Relaxed point defects in TiC2N4 (Pbcn)

Each is one defect in a periodic cell, named by the atoms that it adds and removes. Nearby atoms may have rearranged, and its site needn't be the most stable one. Unless it was free, the lattice is the bulk crystal's, which may come from another functional.

One N vacancy (C32N63Ti16, charge +1), loosely relaxed in r2SCAN+rVV10:
111
Lattice="9.2911 -7.3442 0 -9.2911 -7.3442 0 0 -7.3442 -10.9819" pbc="T T T"
N -3.473 -18.914 -10.645
N -1.094 -15.257 -10.646
N 8.219 -15.11 -10.592
N -3.558 -11.532 -10.641
C -2.323 -19.285 -10.361
C -2.233 -15.688 -10.393
C 7.08 -15.537 -10.402
C -2.426 -11.998 -10.394
N -3.336 -16.097 -10.166
N 5.958 -15.956 -10.243
N -1.335 -12.439 -10.182
N -1.201 -19.641 -10.089
Ti 4.728 -17.313 -9.737
Ti 0.002 -13.797 -9.618
Ti -9.209 -13.694 -9.559
Ti 4.653 -10.118 -9.605
N 3.259 -16.257 -9.002
N 1.335 -12.469 -9.05
N 3.301 -8.8 -9.029
N -7.528 -12.453 -8.936
C 2.175 -15.778 -8.804
C 2.439 -12.053 -8.84
C 2.213 -8.352 -8.813
N 1.065 -15.279 -8.567
N 3.578 -11.616 -8.599
N 1.086 -7.88 -8.565
C -6.491 -12.07 -8.537
N -3.735 -10.479 -7.975
N -1.112 -14.106 -7.904
N 5.705 -10.429 -7.888
N -1.018 -6.694 -7.88
C -2.259 -13.678 -7.713
C -2.604 -10.003 -7.706
C -2.454 -17.328 -7.633
C 7.119 -13.621 -7.643
N -3.375 -13.259 -7.544
N -1.517 -9.542 -7.486
N -1.356 -16.906 -7.411
N 6.007 -13.234 -7.437
Ti 4.633 -11.914 -6.868
Ti -0.059 -8.3 -6.893
Ti -0.016 -15.58 -6.843
Ti -4.716 -12.023 -6.844
N 1.263 -9.662 -6.366
N 1.281 -16.933 -6.269
N 3.322 -13.273 -6.31
N -5.934 -13.41 -6.219
C 2.218 -13.681 -6.082
C -6.923 -10.054 -6.082
C 2.375 -10.043 -6.115
C 2.238 -6.464 -6.031
N -5.798 -10.536 -5.864
N 1.079 -14.109 -5.824
N 3.519 -10.447 -5.842
N 1.087 -6.868 -5.82
N -3.617 -11.67 -5.223
N 5.719 -11.585 -5.162
N -1.119 -7.956 -5.177
N -1.088 -15.242 -5.132
C -2.23 -15.68 -4.905
C -2.467 -12.078 -4.95
C 6.849 -12.04 -4.911
C -2.252 -8.413 -4.935
N -1.363 -12.453 -4.696
N -3.347 -8.854 -4.729
N 5.956 -8.755 -4.714
N -1.348 -5.136 -4.696
Ti 0.011 -13.774 -4.112
Ti -4.682 -10.186 -4.147
Ti 4.636 -10.098 -4.14
Ti -0.023 -6.484 -4.133
N 1.332 -12.424 -3.567
N -6.015 -8.847 -3.591
N 3.301 -8.774 -3.565
N 1.331 -5.16 -3.566
C 2.434 -12.009 -3.341
C -7.09 -8.384 -3.34
C 2.194 -8.379 -3.337
C 2.431 -4.75 -3.33
N 1.09 -15.241 -3.06
N -5.723 -11.656 -3.073
N 3.57 -11.574 -3.089
N 1.052 -7.958 -3.084
N -3.577 -10.479 -2.45
N -1.042 -14.062 -2.383
N 5.738 -10.391 -2.425
N -1.082 -6.79 -2.412
C -2.45 -10.022 -2.183
C -2.203 -6.318 -2.16
C -2.191 -13.657 -2.137
C 6.857 -9.932 -2.136
N -3.305 -13.278 -1.914
N -1.36 -9.591 -1.941
N 7.942 -9.497 -1.864
N -3.29 -5.867 -1.94
Ti 4.66 -11.886 -1.396
Ti -0.012 -8.264 -1.371
Ti 4.658 -4.59 -1.359
Ti 0.035 -15.535 -1.349
N 1.304 -9.622 -0.791
N -5.928 -5.917 -0.841
N 3.326 -5.919 -0.767
N 1.358 -2.18 -0.768
C 2.412 -10.02 -0.578
C -7.031 -6.297 -0.577
C 2.224 -6.347 -0.569
C 2.451 -2.635 -0.572
N 3.561 -10.439 -0.34
N 1.086 -6.794 -0.336
N -8.175 -6.698 -0.29
N 3.579 -3.102 -0.34

One Ti vacancy (C32N64Ti15, charge -4), loosely relaxed in r2SCAN+rVV10:
111
Lattice="9.2911 -7.3442 0 -9.2911 -7.3442 0 0 -7.3442 -10.9819" pbc="T T T"
N 8.109 -15.448 -10.82
N -3.652 -18.934 -10.674
N -1.044 -15.29 -10.666
N -3.459 -11.453 -10.635
N -1.248 -19.472 -10.453
C -2.394 -19.213 -10.53
C -2.185 -15.739 -10.461
C 6.996 -15.703 -10.396
C -2.358 -11.963 -10.401
N -3.29 -16.157 -10.296
N -1.285 -12.461 -10.204
N 5.887 -15.974 -9.985
Ti -4.685 -17.444 -9.706
Ti -0.001 -13.822 -9.614
Ti -4.604 -10.089 -9.516
N -5.88 -15.982 -9.236
N 1.284 -12.464 -9.019
N 3.293 -16.147 -8.929
N 1.249 -19.461 -8.767
C 2.187 -15.734 -8.764
C 2.358 -11.968 -8.822
C 2.303 -8.359 -8.828
C -6.895 -11.858 -8.691
N 1.043 -15.29 -8.56
N 3.461 -11.461 -8.587
N -5.637 -11.581 -8.549
N 1.19 -8.096 -8.407
N -1.106 -14.145 -7.93
N -3.482 -10.469 -7.854
N 5.659 -10.344 -7.929
C -2.483 -17.309 -7.674
C -2.241 -13.707 -7.66
C 6.914 -13.74 -7.629
N 5.837 -13.154 -7.606
C -2.313 -10.095 -7.631
N -1.319 -6.97 -7.64
N -1.367 -16.937 -7.427
N -3.335 -13.299 -7.415
N -1.189 -9.753 -7.427
Ti -0.046 -15.604 -6.867
Ti -4.655 -11.885 -6.91
Ti 4.614 -11.885 -6.931
Ti 0.014 -8.203 -6.934
N 3.257 -13.242 -6.361
N -5.97 -13.245 -6.267
N 1.308 -16.913 -6.249
C 2.158 -13.653 -6.129
C -6.874 -9.984 -6.062
N 1.264 -9.614 -6.066
C 2.216 -6.317 -6.078
N 1.023 -14.091 -5.868
C 2.371 -10.033 -5.942
N 3.536 -10.47 -5.775
N -5.731 -10.416 -5.838
N 1.078 -6.758 -5.833
N -1.136 -15.246 -5.178
N 5.722 -11.628 -5.205
N -3.558 -11.582 -5.122
N -1.019 -8.02 -5.031
C -2.269 -15.701 -4.938
C 6.848 -12.088 -4.949
C -2.427 -12.018 -4.883
C -2.174 -8.399 -4.848
N -1.319 -12.44 -4.676
N -3.315 -8.766 -4.693
N 5.927 -8.793 -4.74
N -1.352 -5.178 -4.713
Ti -0.022 -13.818 -4.127
Ti 4.645 -10.191 -4.121
Ti -4.643 -10.084 -4.119
Ti 0.024 -6.473 -4.118
N 1.321 -5.096 -3.565
N 1.354 -12.523 -3.53
N -5.969 -8.765 -3.542
N 3.364 -8.79 -3.505
C -7.111 -8.399 -3.392
C 2.429 -4.674 -3.358
C 2.444 -12.087 -3.292
C 2.269 -8.355 -3.307
N 1.023 -15.365 -3.215
N -5.73 -11.584 -3.119
N 1.136 -7.901 -3.067
N 3.568 -11.625 -3.034
N 5.757 -10.467 -2.467
N -1.073 -14.106 -2.41
N -3.557 -10.422 -2.4
N -1.024 -6.747 -2.377
C 6.924 -10.034 -2.303
C -2.212 -13.667 -2.166
C -2.414 -9.989 -2.177
N 8.032 -9.618 -2.182
C -2.158 -6.306 -2.115
N -3.318 -13.251 -1.977
N -1.305 -9.572 -1.993
N -3.255 -5.892 -1.88
Ti 0.045 -8.26 -1.379
Ti -0.007 -15.553 -1.311
Ti -4.632 -11.893 -1.332
Ti -4.614 -4.537 -1.308
N 1.369 -9.59 -0.816
N 3.337 -5.962 -0.831
N 1.194 -2.416 -0.821
C 2.486 -9.959 -0.568
N -7.965 -6.976 -0.607
C -6.909 -6.397 -0.614
C 2.241 -6.365 -0.584
N -5.835 -5.805 -0.634
C 2.317 -2.759 -0.613
N 3.485 -3.134 -0.387
N 3.635 -10.336 -0.312
N 1.105 -6.799 -0.315

One Ti vacancy (C32N64Ti15, charge -3, atomic moments summing to 0.7 μB), loosely relaxed in r2SCAN+rVV10:
111
Lattice="9.2911 -7.3442 0 -9.2911 -7.3442 0 0 -7.3442 -10.9819" pbc="T T T"
N 8.122 -15.43 -10.784
N -3.562 -18.932 -10.652
N -1.043 -15.297 -10.667
N -1.184 -19.537 -10.556
C -2.352 -19.259 -10.566
N -3.469 -11.473 -10.628
C -2.183 -15.75 -10.478
C 7.004 -15.717 -10.392
C -2.366 -11.979 -10.398
N -3.288 -16.181 -10.334
N -1.289 -12.476 -10.205
N 5.891 -16.006 -10.007
Ti -4.716 -17.365 -9.647
Ti -0.011 -13.817 -9.598
Ti -4.616 -10.098 -9.508
N -5.894 -15.965 -9.208
N 1.3 -12.465 -9.031
N 3.297 -16.138 -8.921
C 2.188 -15.728 -8.763
C 2.379 -11.978 -8.842
C 2.273 -8.331 -8.828
N 1.213 -19.42 -8.716
C -6.925 -11.84 -8.672
N 1.041 -15.287 -8.566
N 3.489 -11.476 -8.615
N -5.66 -11.584 -8.55
N 1.16 -8.061 -8.444
N -1.099 -14.135 -7.923
N 5.651 -10.308 -7.911
N -3.492 -10.47 -7.848
C -2.487 -17.283 -7.661
C -2.239 -13.704 -7.661
N -1.307 -6.952 -7.653
C 6.928 -13.719 -7.63
N 5.855 -13.126 -7.609
C -2.328 -10.086 -7.624
N -1.365 -16.926 -7.422
N -3.338 -13.304 -7.425
N -1.206 -9.733 -7.419
Ti -0.036 -15.6 -6.863
Ti -4.673 -11.899 -6.919
Ti 4.624 -11.877 -6.929
Ti -0.015 -8.204 -6.928
N 3.26 -13.223 -6.358
N -5.98 -13.262 -6.266
N 1.307 -16.909 -6.243
C 2.165 -13.641 -6.125
C -6.881 -9.991 -6.055
N 1.276 -9.593 -6.11
C 2.204 -6.329 -6.075
C 2.381 -10.012 -5.967
N 1.031 -14.085 -5.865
N 3.542 -10.45 -5.785
N -5.741 -10.434 -5.829
N 1.064 -6.764 -5.831
N -1.126 -15.244 -5.173
N 5.72 -11.62 -5.196
N -3.567 -11.599 -5.128
N -1.031 -8.024 -5.038
C -2.258 -15.698 -4.931
C 6.842 -12.086 -4.939
C -2.435 -12.031 -4.886
C -2.186 -8.406 -4.853
N -1.325 -12.449 -4.675
N -3.323 -8.774 -4.694
N 5.938 -8.79 -4.731
N -1.361 -5.185 -4.705
Ti -0.017 -13.81 -4.133
Ti 4.652 -10.179 -4.116
Ti -4.648 -10.094 -4.134
Ti -0.004 -6.493 -4.128
N 1.308 -5.091 -3.561
N 1.357 -12.521 -3.529
N -5.981 -8.795 -3.537
N 3.355 -8.789 -3.504
C -7.118 -8.41 -3.385
C 2.414 -4.689 -3.35
C 2.447 -12.082 -3.296
C 2.26 -8.355 -3.309
N 1.023 -15.362 -3.204
N -5.729 -11.614 -3.108
N 1.126 -7.9 -3.07
N 3.57 -11.617 -3.041
N 5.759 -10.455 -2.456
N -1.071 -14.114 -2.401
N -3.558 -10.443 -2.391
N -1.033 -6.759 -2.378
C 6.925 -10.029 -2.272
C -2.207 -13.681 -2.165
C -2.415 -10.008 -2.183
N 8.035 -9.622 -2.128
C -2.167 -6.31 -2.118
N -3.319 -13.27 -1.976
N -1.306 -9.589 -1.998
N -3.261 -5.888 -1.889
Ti -4.678 -11.947 -1.434
Ti 0.036 -8.275 -1.394
Ti -4.62 -4.536 -1.309
Ti 0.007 -0.868 -1.289
N 1.358 -9.591 -0.816
N 3.347 -5.958 -0.813
N 1.274 -2.386 -0.819
C 2.478 -9.958 -0.568
N -7.981 -6.955 -0.593
C -6.926 -6.377 -0.615
C 2.243 -6.369 -0.573
N -5.85 -5.789 -0.643
C 2.391 -2.747 -0.617
N 3.556 -3.148 -0.379
N 3.626 -10.331 -0.312
N 1.112 -6.798 -0.324

One C vacancy (C31N64Ti16, charge -4), loosely relaxed in r2SCAN+rVV10:
111
Lattice="9.2911 -7.3442 0 -9.2911 -7.3442 0 0 -7.3442 -10.9819" pbc="T T T"
N 8.113 -15.363 -10.76
N -3.622 -18.948 -10.68
N -3.497 -11.583 -10.681
N -1.075 -15.295 -10.646
C -2.443 -19.342 -10.451
C -2.211 -15.739 -10.407
C 6.964 -15.723 -10.417
C -2.375 -12.034 -10.427
N -1.337 -19.711 -10.253
N -3.312 -16.159 -10.202
N -1.278 -12.467 -10.205
N 5.869 -16.08 -10.114
Ti 0.001 -13.835 -9.593
Ti 4.627 -10.156 -9.632
Ti 0.25 -20.814 -9.488
Ti -4.721 -10.324 -9.479
N 3.277 -16.193 -8.963
N 1.322 -12.473 -9.027
N 3.38 -8.778 -9.03
N 1.211 -19.569 -8.925
C 2.188 -15.762 -8.777
C 2.423 -12.054 -8.817
C 2.296 -8.319 -8.779
N 1.048 -15.287 -8.556
N -5.592 -11.653 -8.592
N 3.557 -11.613 -8.576
N 1.186 -7.854 -8.517
N -1.084 -14.123 -7.913
N 5.72 -10.469 -7.911
N -3.476 -10.427 -7.829
N -1.063 -6.707 -7.833
C -2.447 -17.358 -7.651
C -2.245 -13.702 -7.69
C 7.085 -13.664 -7.633
C -2.346 -9.974 -7.642
N -3.348 -13.309 -7.5
N -1.232 -9.548 -7.484
N -1.358 -16.921 -7.418
N 5.95 -13.276 -7.447
Ti -4.741 -11.886 -7.054
Ti -0.021 -15.573 -6.872
Ti 4.665 -11.962 -6.882
Ti 0.041 -8.181 -6.895
N 1.282 -16.917 -6.257
N 3.321 -13.286 -6.281
N 1.35 -9.57 -6.278
N -5.927 -13.327 -6.189
C 2.207 -13.68 -6.073
C -6.906 -10.008 -6.086
C 2.446 -10.006 -6.072
C 2.252 -6.358 -6.015
N -5.768 -10.452 -5.862
N 1.062 -14.094 -5.836
N 3.578 -10.464 -5.832
N 1.089 -6.773 -5.776
N 5.74 -11.609 -5.167
N -1.104 -15.254 -5.142
N -3.552 -11.569 -5.089
N -1.079 -7.941 -5.142
C -2.241 -15.689 -4.913
C 6.873 -12.054 -4.909
C -2.432 -12.01 -4.883
C -2.228 -8.359 -4.925
N -1.313 -12.451 -4.705
N -3.345 -8.754 -4.733
N 5.945 -8.768 -4.717
N -1.322 -5.127 -4.68
Ti -4.684 -10.109 -4.166
Ti -0.03 -13.766 -4.115
Ti 4.667 -10.154 -4.122
Ti 0.015 -6.489 -4.118
N -6 -8.789 -3.575
N 1.33 -12.438 -3.533
N 3.33 -8.797 -3.541
N 1.3 -5.111 -3.516
C -7.109 -8.361 -3.352
C 2.44 -12.039 -3.327
C 2.23 -8.384 -3.324
C 2.405 -4.681 -3.333
N 1.061 -15.261 -3.105
N -5.752 -11.58 -3.108
N 3.584 -11.613 -3.097
N 1.093 -7.945 -3.074
N 5.756 -10.452 -2.456
N -1.097 -14.066 -2.399
N -3.61 -10.385 -2.409
N -1.06 -6.795 -2.389
C -2.239 -13.628 -2.169
C -2.46 -9.98 -2.175
C 6.912 -10.011 -2.243
C -2.196 -6.348 -2.159
N 8.013 -9.589 -2.075
N -3.346 -13.213 -1.985
N -1.341 -9.598 -1.969
N -3.298 -5.923 -1.963
Ti -4.669 -11.861 -1.359
Ti 4.667 -11.903 -1.367
Ti 0.027 -8.296 -1.357
Ti 9.234 -8.139 -1.25
N 1.315 -9.624 -0.799
N -5.889 -5.896 -0.779
N 3.306 -5.909 -0.823
N 1.272 -2.233 -0.738
C 2.429 -10.041 -0.587
C -7.009 -6.29 -0.56
C 2.217 -6.348 -0.593
C 2.372 -2.649 -0.555
N 3.572 -10.442 -0.377
N -8.143 -6.736 -0.374
N 1.092 -6.808 -0.332
N 3.522 -3.092 -0.341

One interstitial N atom (C32N65Ti16, charge +1), loosely relaxed in r2SCAN+rVV10:
113
Lattice="9.2911 -7.3442 0 -9.2911 -7.3442 0 0 -7.3442 -10.9819" pbc="T T T"
N -3.536 -18.871 -10.678
N -1.086 -15.263 -10.678
N 8.196 -15.248 -10.599
N -3.577 -11.614 -10.629
C -2.414 -19.33 -10.414
C -2.231 -15.669 -10.411
C 7.055 -15.69 -10.383
C -2.434 -12.044 -10.387
N -1.325 -19.771 -10.175
N -3.338 -16.052 -10.167
N 5.95 -16.117 -10.2
N -1.33 -12.455 -10.183
Ti -4.666 -17.419 -9.655
Ti 0.003 -21.098 -9.622
Ti 4.631 -17.461 -9.635
Ti 0.001 -13.799 -9.63
N 3.302 -16.122 -9.074
N 1.309 -12.416 -9.142
N -7.962 -12.456 -9.022
C 2.42 -12.015 -8.952
N 3.258 -8.768 -9.047
C 2.207 -15.699 -8.838
C -6.861 -12.027 -8.809
C 2.162 -8.352 -8.806
N 3.559 -11.579 -8.704
N 1.076 -15.254 -8.575
N -5.73 -11.581 -8.571
N 1.026 -7.909 -8.535
N -1.113 -14.153 -7.939
N 5.702 -10.491 -7.944
N -3.565 -10.416 -7.916
N -1.151 -6.629 -7.819
C -2.453 -17.391 -7.684
C -2.232 -13.686 -7.677
C -2.447 -9.955 -7.65
N -1.357 -16.973 -7.455
N -3.319 -13.235 -7.445
N -1.356 -9.511 -7.412
C 7.097 -13.652 -7.315
Ti -0.019 -15.616 -6.885
N 5.932 -13.381 -6.941
Ti -4.626 -11.895 -6.864
Ti 4.514 -11.836 -6.921
Ti 0.017 -8.255 -6.816
N 3.014 -13.118 -6.619
N 1.324 -16.944 -6.324
N -5.959 -13.244 -6.294
C 2.01 -13.611 -6.237
N 1.311 -9.602 -6.23
C -6.86 -9.998 -6.095
C 2.24 -6.331 -6.08
C 2.41 -10.025 -6.021
N 0.947 -14.142 -5.844
N 3.551 -10.468 -5.787
N -5.719 -10.421 -5.84
N 1.107 -6.788 -5.827
N 5.378 -13.11 -5.628
N 5.879 -11.75 -5.185
N -3.552 -11.566 -5.171
N -1.113 -15.327 -5.144
N -1.099 -7.82 -5.136
C -2.212 -15.834 -4.908
C -2.432 -12.034 -4.895
C 7.139 -11.899 -4.939
C -2.218 -8.306 -4.879
N -1.35 -12.48 -4.651
N 6.003 -8.988 -4.711
N -3.303 -8.76 -4.674
N -1.045 -4.896 -4.734
Ti -0.023 -13.843 -4.115
Ti -4.643 -10.099 -4.135
Ti 0.113 -6.501 -4.071
Ti 4.651 -10.205 -4.048
N 1.355 -12.523 -3.576
N -5.985 -8.778 -3.552
N 3.374 -8.864 -3.465
N 1.402 -5.165 -3.498
C 2.469 -12.145 -3.358
C -7.091 -8.378 -3.322
C 2.276 -8.42 -3.288
C 2.49 -4.702 -3.317
N 1.059 -15.3 -3.061
N 3.621 -11.734 -3.112
N -5.677 -11.577 -3.099
N 1.142 -7.959 -3.084
N -1.107 -14.159 -2.39
N 5.739 -10.516 -2.38
N -3.546 -10.437 -2.431
N -1.045 -6.767 -2.436
C -2.411 -10.002 -2.186
C -2.185 -6.357 -2.158
C -2.236 -13.704 -2.145
C 6.863 -10.052 -2.109
N -1.307 -9.586 -1.969
N -3.33 -13.266 -1.93
N 7.95 -9.617 -1.876
N -3.287 -5.967 -1.9
Ti -4.629 -11.903 -1.38
Ti 0.019 -8.277 -1.361
Ti 9.277 -8.251 -1.349
Ti -4.634 -4.64 -1.347
N 1.318 -9.628 -0.799
N -5.968 -5.979 -0.775
N 3.312 -5.874 -0.803
N 1.317 -2.237 -0.784
C 2.421 -10.052 -0.593
C -7.079 -6.36 -0.556
C 2.224 -6.329 -0.592
C 2.431 -2.636 -0.601
N 3.557 -10.494 -0.356
N -5.708 -10.394 -0.385
N -8.232 -6.763 -0.308
N 1.1 -6.801 -0.349

One interstitial N atom (C32N65Ti16, charge +3), loosely relaxed in r2SCAN+rVV10:
113
Lattice="9.2911 -7.3442 0 -9.2911 -7.3442 0 0 -7.3442 -10.9819" pbc="T T T"
N -3.565 -18.89 -10.619
N -1.092 -15.257 -10.627
N 8.201 -15.238 -10.628
N -3.546 -11.605 -10.645
C -2.423 -19.329 -10.394
C -2.244 -15.654 -10.402
C 7.071 -15.7 -10.387
C -2.411 -12.038 -10.38
N -1.319 -19.754 -10.188
N 5.978 -16.129 -10.156
N -3.368 -16.033 -10.199
N -1.313 -12.451 -10.141
Ti 0.034 -21.089 -9.7
Ti -4.677 -17.368 -9.674
Ti 0.007 -13.793 -9.614
Ti -4.637 -10.153 -9.624
N 3.332 -16.133 -9.057
N -7.971 -12.46 -9.001
N 1.362 -12.437 -9.043
N 3.215 -8.779 -9.028
C 2.24 -15.701 -8.833
C -6.864 -12.041 -8.791
C 2.445 -12 -8.806
C 2.12 -8.345 -8.793
N 1.12 -15.228 -8.558
N -5.725 -11.609 -8.561
N 3.575 -11.543 -8.516
N 0.984 -7.893 -8.53
N -3.556 -10.469 -7.892
N 5.813 -10.388 -7.946
N -1.399 -6.707 -7.93
N -1.018 -14.102 -7.84
C -2.32 -17.336 -7.728
C 6.768 -13.914 -7.623
C -2.166 -13.671 -7.599
C -2.438 -9.999 -7.645
N -1.2 -16.978 -7.539
N -3.275 -13.273 -7.392
N -1.353 -9.527 -7.432
N 5.589 -13.501 -7.265
Ti 0.02 -15.632 -6.909
N 4.643 -14.326 -6.864
Ti 4.648 -11.49 -6.859
Ti -4.639 -11.941 -6.848
Ti -0.006 -8.28 -6.792
N 3.695 -13.499 -6.471
N 1.367 -16.872 -6.268
N -5.996 -13.27 -6.295
N 1.217 -9.624 -6.163
C 2.523 -13.911 -6.089
C -6.836 -9.994 -6.059
C 2.185 -6.325 -6.094
C 2.332 -9.997 -5.976
N 1.036 -6.755 -5.858
N 1.406 -14.048 -5.758
N -5.715 -10.459 -5.816
N 3.486 -10.406 -5.759
N -0.975 -15.245 -5.168
N 5.728 -11.562 -5.208
N -3.545 -11.596 -5.139
N -1.099 -7.888 -5.135
C -2.108 -15.705 -4.907
C -2.41 -12.036 -4.906
C 6.858 -12.014 -4.908
C -2.226 -8.348 -4.868
N -1.307 -12.466 -4.692
N 6.091 -8.803 -4.675
N -1.35 -5.098 -4.659
N -3.324 -8.767 -4.65
Ti -4.642 -10.137 -4.082
Ti 0.018 -6.446 -4.085
Ti -0.025 -13.752 -3.99
Ti 4.687 -10.053 -4.034
N 1.33 -5.097 -3.562
N 1.326 -12.421 -3.497
N -5.973 -8.779 -3.546
N 3.384 -8.718 -3.506
C 2.435 -12.005 -3.303
C -7.068 -8.357 -3.308
C 2.267 -8.321 -3.301
C 2.428 -4.683 -3.324
N 1.09 -15.247 -3.062
N -5.728 -11.593 -3.061
N 3.583 -11.575 -3.089
N 1.121 -7.907 -3.073
N -1.079 -14.085 -2.384
N -3.552 -10.46 -2.396
N 5.749 -10.446 -2.391
N -1.063 -6.783 -2.399
C -2.2 -6.345 -2.156
C -2.23 -13.666 -2.131
C -2.418 -10.014 -2.146
C 6.884 -9.999 -2.141
N -3.33 -13.275 -1.9
N -1.321 -9.588 -1.926
N 7.977 -9.573 -1.923
N -3.301 -5.92 -1.946
Ti 0.002 -15.585 -1.352
Ti 0.013 -8.264 -1.361
Ti -4.615 -4.585 -1.373
Ti 4.628 -4.562 -1.349
N 1.341 -9.596 -0.802
N -5.95 -5.948 -0.817
N 3.316 -5.894 -0.77
N 1.313 -2.227 -0.779
C 2.437 -10.026 -0.581
C -7.054 -6.326 -0.585
C 2.222 -6.334 -0.562
C 2.415 -2.639 -0.576
N 3.569 -10.478 -0.331
N 1.091 -6.788 -0.318
N -8.21 -6.734 -0.331
N 3.558 -3.071 -0.34

One interstitial N atom (C32N65Ti16, charge -1), loosely relaxed in r2SCAN+rVV10:
113
Lattice="9.2911 -7.3442 0 -9.2911 -7.3442 0 0 -7.3442 -10.9819" pbc="T T T"
N -3.545 -18.934 -10.68
N -1.101 -15.242 -10.659
N 8.196 -15.289 -10.649
N -3.584 -11.594 -10.609
C -2.412 -19.379 -10.432
C -2.238 -15.687 -10.415
C 7.053 -15.709 -10.405
C -2.444 -12.026 -10.369
N -1.314 -19.805 -10.218
N -3.335 -16.115 -10.202
N 5.944 -16.108 -10.189
N -1.338 -12.435 -10.157
Ti 4.621 -17.445 -9.593
Ti 0.002 -13.78 -9.591
Ti 4.64 -10.154 -9.622
Ti 0.003 -6.467 -9.63
N -7.96 -12.459 -9.077
N 3.326 -8.778 -9.059
N 3.296 -16.112 -9.03
N 1.313 -12.45 -9.036
C 2.191 -15.699 -8.808
C -6.87 -12.03 -8.828
C 2.423 -12.03 -8.834
C 2.227 -8.36 -8.842
N 1.055 -15.269 -8.56
N -5.745 -11.578 -8.556
N 3.559 -11.6 -8.604
N 1.089 -7.918 -8.597
N 5.757 -10.498 -7.995
N -1.121 -14.136 -7.91
N -3.582 -10.411 -7.894
N -1.058 -6.784 -7.929
C -2.414 -17.384 -7.721
C -2.245 -13.672 -7.658
C 7.074 -13.722 -7.706
C -2.439 -9.988 -7.647
N -1.325 -16.963 -7.455
N 5.963 -13.331 -7.506
N -3.335 -13.226 -7.44
N -1.331 -9.591 -7.427
Ti -4.651 -11.883 -6.855
Ti 0.024 -8.259 -6.882
Ti -0.05 -15.582 -6.821
Ti 4.698 -11.937 -6.805
N 3.192 -13.242 -6.429
N 1.303 -16.933 -6.267
N -5.951 -13.25 -6.284
N 1.344 -9.587 -6.348
C 2.489 -9.926 -6.174
C 2.127 -13.663 -6.129
C -6.882 -9.992 -6.059
C 2.254 -6.359 -6.072
N 3.643 -10.301 -5.963
N 0.998 -14.121 -5.822
N -5.736 -10.421 -5.819
N 1.132 -6.831 -5.823
N 6.119 -11.364 -5.363
N -1.148 -15.295 -5.159
N -3.572 -11.557 -5.163
N -1.088 -7.871 -5.174
C 7.287 -11.845 -5.087
C -2.297 -15.715 -4.861
N 5.048 -12.212 -4.882
C -2.451 -12.029 -4.897
C -2.221 -8.316 -4.917
N -0.979 -4.987 -4.814
N -1.37 -12.476 -4.663
N -3.317 -8.743 -4.691
N 5.908 -8.761 -4.579
Ti 4.684 -10.385 -4.178
Ti -0.042 -13.85 -4.133
Ti -4.644 -10.094 -4.125
Ti 0.13 -6.606 -4.058
N 1.237 -12.502 -3.493
N 3.31 -8.981 -3.518
N -5.973 -8.766 -3.534
N 1.414 -5.221 -3.5
C 2.247 -8.511 -3.304
C -7.091 -8.383 -3.327
C 2.49 -4.736 -3.322
C 2.322 -12.067 -3.219
N 1.05 -15.326 -3.089
N -5.685 -11.582 -3.098
N 1.115 -8.007 -3.059
N 3.435 -11.617 -2.927
N -1.071 -6.755 -2.455
N -1.127 -14.2 -2.402
N 5.739 -10.576 -2.407
N -3.553 -10.439 -2.417
C -2.25 -13.737 -2.16
C -2.422 -9.996 -2.163
C -2.215 -6.356 -2.156
C 6.856 -10.106 -2.148
N -3.34 -13.284 -1.95
N 7.947 -9.663 -1.921
N -1.323 -9.575 -1.94
N -3.314 -5.981 -1.874
Ti -4.635 -11.922 -1.386
Ti -0.024 -0.964 -1.382
Ti 0.01 -8.247 -1.35
Ti -4.673 -4.623 -1.328
N 1.31 -9.598 -0.754
N 3.313 -5.908 -0.807
N 1.305 -2.304 -0.808
N -5.947 -6.002 -0.724
C -7.06 -6.415 -0.559
C 2.214 -6.326 -0.582
C 2.418 -2.695 -0.598
C 2.41 -10.027 -0.55
N -8.21 -6.838 -0.356
N 3.565 -3.108 -0.363
N 3.543 -10.475 -0.306
N 1.078 -6.768 -0.332
